Relaxed crystal structures

AgHg2InSe4 (Cm), relaxed in r2SCAN:
{"group": "Cm", "cell": {"a": 15.899, "b": 4.32, "c": 7.513, "beta": 116.83}, "sites": [["Ag", "2a", 0, 0, 0], ["Hg", "2a", 0.2327, 0, 0.8528], ["Hg", "2a", 0.7549, 0, 0.4207], ["In", "2a", 0.493, 0, 0.4528], ["Se", "2a", 0.0444, 0, 0.69], ["Se", "2a", 0.3083, 0, 0.2759], ["Se", "2a", 0.5664, 0, 0.211], ["Se", "2a", 0.8145, 0, 0.8064]]}

AgHg2InSe4 (I-42m), relaxed in r2SCAN:
{"group": "I-42m", "cell": {"a": 6.169, "c": 12.111}, "sites": [["Ag", "2a", 0, 0, 0], ["In", "2b", 0, 0, 0.5], ["Hg", "4d", 0, 0.5, 0.25], ["Se", "8i", 0.2524, 0.2524, 0.1212]]}
